Relaxed surfaces of Bi3InTe6 (R3m)

Miller indices refer to the conventional cell with roughly a = 4.4 Å, c = 63.2 Å. A slab's termination, or an adsorbate's site, needn't be the most stable one. Unless it was free, the lattice is the bulk crystal's, which may come from another functional.

A (11-20) slab with O added as an adsorbate (12 Bi, 4 In, 1 O and 24 Te atoms), relaxed in RPBE with the first 20 atoms held:
41
Lattice="7.5557 0 0 2.5186 20.7782 0 0 0 21.0035" pbc="T T F"
Te 2.645 15.728 5.588
Te 2.53 1.536 5.867
Te 4.936 4.889 5.86
Te 7.636 12.099 5.93
Te 7.375 18.595 5.993
Bi 7.483 6.389 6.182
Te 2.513 8.457 6.162
Bi 5.114 10.539 6.189
In 5.081 16.89 6.161
Bi 2.667 20.744 6.199
Te 6.296 1.743 8.161
Te 1.259 4.611 8.161
Bi 3.778 6.376 8.161
Te 6.296 8.442 8.161
Bi 8.815 10.533 8.161
Te 3.778 12.287 8.161
Te 6.296 15.248 8.161
In 8.815 16.736 8.161
Te 3.778 18.677 8.161
Bi 6.296 20.763 8.161
Te 2.426 15.033 10.288
Te 2.622 1.619 10.718
Te 7.393 18.747 10.71
Bi 2.625 20.675 10.672
Te 4.83 4.642 10.814
Te 7.692 12.137 10.821
In 5.086 16.08 10.765
Te 2.474 8.402 10.856
Bi 7.391 6.275 10.969
Bi 5.139 10.529 10.957
In 8.581 16.513 12.318
Te 4.006 18.379 12.371
Bi 4.098 0.017 12.764
Bi 3.54 6.371 12.799
Te 6.259 8.414 12.845
Bi 1.444 10.451 12.806
Te 6.583 1.45 12.985
Te 3.92 12.083 13.116
Te 1.028 4.827 13.209
Te 6.336 15.163 13.192
O 2.49 17.585 13.358

A (11-20) slab with CO added as an adsorbate (12 Bi, 1 C, 4 In, 1 O and 24 Te atoms), relaxed in RPBE with the first 20 atoms held:
42
Lattice="7.5557 0 0 2.5186 20.7782 0 0 0 21.0035" pbc="T T F"
Te 2.645 15.728 5.588
Te 2.53 1.536 5.867
Te 4.936 4.889 5.86
Te 7.636 12.099 5.93
Te 7.375 18.595 5.993
Bi 7.483 6.389 6.182
Te 2.513 8.457 6.162
Bi 5.114 10.539 6.189
In 5.081 16.89 6.161
Bi 2.667 20.744 6.199
Te 6.296 1.743 8.161
Te 1.259 4.611 8.161
Bi 3.778 6.376 8.161
Te 6.296 8.442 8.161
Bi 8.815 10.533 8.161
Te 3.778 12.287 8.161
Te 6.296 15.248 8.161
In 8.815 16.736 8.161
Te 3.778 18.677 8.161
Bi 6.296 20.763 8.161
Te 2.587 15.032 10.225
Te 7.269 18.636 10.474
Bi 10.052 20.628 10.696
Te 2.484 1.518 10.771
Te 4.799 4.658 10.833
Te 7.69 12.181 10.827
Te 2.455 8.426 10.863
In 5.151 16.31 10.892
Bi 7.368 6.288 10.97
Bi 5.136 10.561 10.955
In 8.835 16.69 12.152
Te 3.554 18.333 12.641
Bi 6.414 20.519 12.663
Bi 3.509 6.39 12.808
Te 6.244 8.429 12.843
Bi 1.431 10.484 12.817
Te 6.297 1.3 13
Te 3.924 12.095 13.127
Te 1.001 4.824 13.2
Te 6.591 15.516 13.279
C 7.706 12.162 16.219
O 7.23 12.686 17.112

A (11-20) slab with CO added as an adsorbate (12 Bi, 1 C, 4 In, 1 O and 24 Te atoms), relaxed in RPBE with the first 20 atoms held:
42
Lattice="7.5557 0 0 2.5186 20.7782 0 0 0 21.0035" pbc="T T F"
Te 2.645 15.728 5.588
Te 2.53 1.536 5.867
Te 4.936 4.889 5.86
Te 7.636 12.099 5.93
Te 7.375 18.595 5.993
Bi 7.483 6.389 6.182
Te 2.513 8.457 6.162
Bi 5.114 10.539 6.189
In 5.081 16.89 6.161
Bi 2.667 20.744 6.199
Te 6.296 1.743 8.161
Te 1.259 4.611 8.161
Bi 3.778 6.376 8.161
Te 6.296 8.442 8.161
Bi 8.815 10.533 8.161
Te 3.778 12.287 8.161
Te 6.296 15.248 8.161
In 8.815 16.736 8.161
Te 3.778 18.677 8.161
Bi 6.296 20.763 8.161
Te 2.586 15.034 10.224
Te 7.268 18.634 10.478
Bi 10.051 20.626 10.697
Te 2.483 1.518 10.77
Te 4.795 4.664 10.844
Te 7.683 12.195 10.805
Te 2.454 8.43 10.858
Bi 5.136 10.564 10.942
In 5.15 16.309 10.893
Bi 7.365 6.292 10.974
In 8.837 16.685 12.161
Te 3.553 18.337 12.642
Bi 6.413 20.521 12.663
Bi 3.506 6.4 12.813
Te 6.246 8.438 12.84
Bi 1.429 10.501 12.793
Te 6.296 1.303 12.999
Te 3.923 12.104 13.11
Te 1.001 4.832 13.204
Te 6.59 15.499 13.272
C 2.684 15.243 16.399
O 3.099 15.076 17.448

A (11-20) slab with CO added as an adsorbate (12 Bi, 1 C, 4 In, 1 O and 24 Te atoms), relaxed in RPBE with the first 20 atoms held:
42
Lattice="7.5557 0 0 2.5186 20.7782 0 0 0 21.0035" pbc="T T F"
Te 2.645 15.728 5.588
Te 2.53 1.536 5.867
Te 4.936 4.889 5.86
Te 7.636 12.099 5.93
Te 7.375 18.595 5.993
Bi 7.483 6.389 6.182
Te 2.513 8.457 6.162
Bi 5.114 10.539 6.189
In 5.081 16.89 6.161
Bi 2.667 20.744 6.199
Te 6.296 1.743 8.161
Te 1.259 4.611 8.161
Bi 3.778 6.376 8.161
Te 6.296 8.442 8.161
Bi 8.815 10.533 8.161
Te 3.778 12.287 8.161
Te 6.296 15.248 8.161
In 8.815 16.736 8.161
Te 3.778 18.677 8.161
Bi 6.296 20.763 8.161
Te 2.587 15.032 10.224
Te 7.269 18.634 10.475
Bi 10.05 20.627 10.697
Te 2.484 1.517 10.772
Te 4.793 4.667 10.847
Te 7.684 12.194 10.808
Te 2.453 8.432 10.865
Bi 5.135 10.566 10.948
In 5.152 16.306 10.896
Bi 7.363 6.295 10.977
In 8.837 16.688 12.156
Te 3.556 18.333 12.642
Bi 6.414 20.517 12.663
Bi 3.503 6.401 12.818
Te 6.244 8.44 12.843
Bi 1.429 10.504 12.801
Te 6.297 1.3 12.999
Te 3.925 12.105 13.119
Te 0.999 4.832 13.206
Te 6.595 15.507 13.281
C 7.831 13.428 18.311
O 7.427 14.492 18.376

A (11-20) slab (12 Bi, 4 In and 24 Te atoms), relaxed in RPBE with the first 20 atoms held:
40
Lattice="7.5557 0 0 2.5186 20.7782 0 0 0 21.0035" pbc="T T F"
Te 2.645 15.728 5.588
Te 2.53 1.536 5.867
Te 4.936 4.889 5.86
Te 7.636 12.099 5.93
Te 7.375 18.595 5.993
Bi 7.483 6.389 6.182
Te 2.513 8.457 6.162
Bi 5.114 10.539 6.189
In 5.081 16.89 6.161
Bi 2.667 20.744 6.199
Te 6.296 1.743 8.161
Te 1.259 4.611 8.161
Bi 3.778 6.376 8.161
Te 6.296 8.442 8.161
Bi 8.815 10.533 8.161
Te 3.778 12.287 8.161
Te 6.296 15.248 8.161
In 8.815 16.736 8.161
Te 3.778 18.677 8.161
Bi 6.296 20.763 8.161
Te 2.587 15.032 10.224
Te 7.269 18.634 10.475
Bi 10.05 20.627 10.697
Te 2.484 1.517 10.772
Te 4.793 4.667 10.847
Te 7.684 12.194 10.808
Te 2.453 8.432 10.865
Bi 5.135 10.566 10.948
In 5.152 16.306 10.896
Bi 7.363 6.295 10.977
In 8.837 16.688 12.156
Te 3.556 18.333 12.642
Bi 6.414 20.517 12.663
Bi 3.503 6.401 12.818
Te 6.244 8.44 12.843
Bi 1.429 10.504 12.801
Te 6.297 1.3 12.999
Te 3.925 12.105 13.119
Te 0.999 4.832 13.206
Te 6.595 15.507 13.281

A (11-20) slab with C added as an adsorbate (12 Bi, 1 C, 4 In and 24 Te atoms), relaxed in RPBE with the first 20 atoms held:
41
Lattice="7.5557 0 0 2.5186 20.7782 0 0 0 21.0035" pbc="T T F"
Te 2.645 15.728 5.588
Te 2.53 1.536 5.867
Te 4.936 4.889 5.86
Te 7.636 12.099 5.93
Te 7.375 18.595 5.993
Bi 7.483 6.389 6.182
Te 2.513 8.457 6.162
Bi 5.114 10.539 6.189
In 5.081 16.89 6.161
Bi 2.667 20.744 6.199
Te 6.296 1.743 8.161
Te 1.259 4.611 8.161
Bi 3.778 6.376 8.161
Te 6.296 8.442 8.161
Bi 8.815 10.533 8.161
Te 3.778 12.287 8.161
Te 6.296 15.248 8.161
In 8.815 16.736 8.161
Te 3.778 18.677 8.161
Bi 6.296 20.763 8.161
Te 7.676 18.702 10.231
In 5 16.755 10.321
Te 2.527 15.133 10.398
Bi 7.556 0.041 10.739
Te 4.835 4.653 10.808
Te 2.71 1.417 10.88
Bi 7.387 6.292 10.937
Te 2.494 8.429 10.877
Te 7.715 12.198 10.908
Bi 5.166 10.558 11.015
In 8.77 16.866 12.232
C 5.221 17.814 12.291
Bi 6.348 20.136 12.711
Bi 3.515 6.344 12.798
Te 6.275 8.406 12.858
Bi 1.46 10.452 12.852
Te 6.299 1.142 13.11
Te 1.031 4.739 13.093
Te 3.386 18.624 13.142
Te 3.955 12.06 13.198
Te 6.348 16.651 13.752

A (11-20) slab with C added as an adsorbate (12 Bi, 1 C, 4 In and 24 Te atoms), relaxed in RPBE with the first 20 atoms held:
41
Lattice="7.5557 0 0 2.5186 20.7782 0 0 0 21.0035" pbc="T T F"
Te 2.645 15.728 5.588
Te 2.53 1.536 5.867
Te 4.936 4.889 5.86
Te 7.636 12.099 5.93
Te 7.375 18.595 5.993
Bi 7.483 6.389 6.182
Te 2.513 8.457 6.162
Bi 5.114 10.539 6.189
In 5.081 16.89 6.161
Bi 2.667 20.744 6.199
Te 6.296 1.743 8.161
Te 1.259 4.611 8.161
Bi 3.778 6.376 8.161
Te 6.296 8.442 8.161
Bi 8.815 10.533 8.161
Te 3.778 12.287 8.161
Te 6.296 15.248 8.161
In 8.815 16.736 8.161
Te 3.778 18.677 8.161
Bi 6.296 20.763 8.161
Te 2.561 15.032 10.219
Te 7.261 18.627 10.479
Te 4.904 4.554 10.726
Bi 10.048 20.634 10.696
Te 2.484 1.518 10.766
Bi 4.95 10.767 10.826
Te 7.571 12.236 10.769
Bi 7.324 6.194 10.914
In 5.147 16.294 10.904
Te 2.369 8.575 11.444
In 8.828 16.691 12.158
Te 3.558 18.316 12.635
Te 5.791 8.352 12.724
Bi 6.402 20.505 12.666
C 3.737 7.795 12.867
Te 6.298 1.252 13.038
Bi 1.332 10.9 13.033
Te 3.872 12.343 13.084
Te 0.906 4.848 13.288
Te 6.596 15.511 13.303
Bi 3.693 5.634 13.375

A (11-20) slab (12 Bi, 4 In and 24 Te atoms), relaxed in RPBE with the first 20 atoms held:
40
Lattice="7.5557 0 0 2.5186 20.7782 0 0 0 21.0035" pbc="T T F"
Te 2.645 15.728 5.588
Te 2.53 1.536 5.867
Te 4.936 4.889 5.86
Te 7.636 12.099 5.93
Te 7.375 18.595 5.993
Bi 7.483 6.389 6.182
Te 2.513 8.457 6.162
Bi 5.114 10.539 6.189
In 5.081 16.89 6.161
Bi 2.667 20.744 6.199
Te 6.296 1.743 8.161
Te 1.259 4.611 8.161
Bi 3.778 6.376 8.161
Te 6.296 8.442 8.161
Bi 8.815 10.533 8.161
Te 3.778 12.287 8.161
Te 6.296 15.248 8.161
In 8.815 16.736 8.161
Te 3.778 18.677 8.161
Bi 6.296 20.763 8.161
Te 2.585 15.617 10.619
Te 2.441 1.637 10.652
In 5.427 16.236 10.738
Bi 2.715 20.514 10.686
Te 4.849 4.604 10.829
Te 7.09 18.729 10.762
Te 2.512 8.395 10.874
Te 7.765 12.166 10.868
Bi 7.409 6.265 10.956
Bi 5.194 10.556 10.972
In 8.578 17.054 12.634
Bi 5.009 20.148 12.659
Bi 3.558 6.34 12.806
Te 6.276 8.407 12.834
Bi 1.498 10.45 12.837
Te 1.022 4.808 13.192
Te 3.978 12.055 13.167
Te 6.374 15.418 13.264
Te 7.207 0.373 13.754
Te 2.47 18.523 14.61
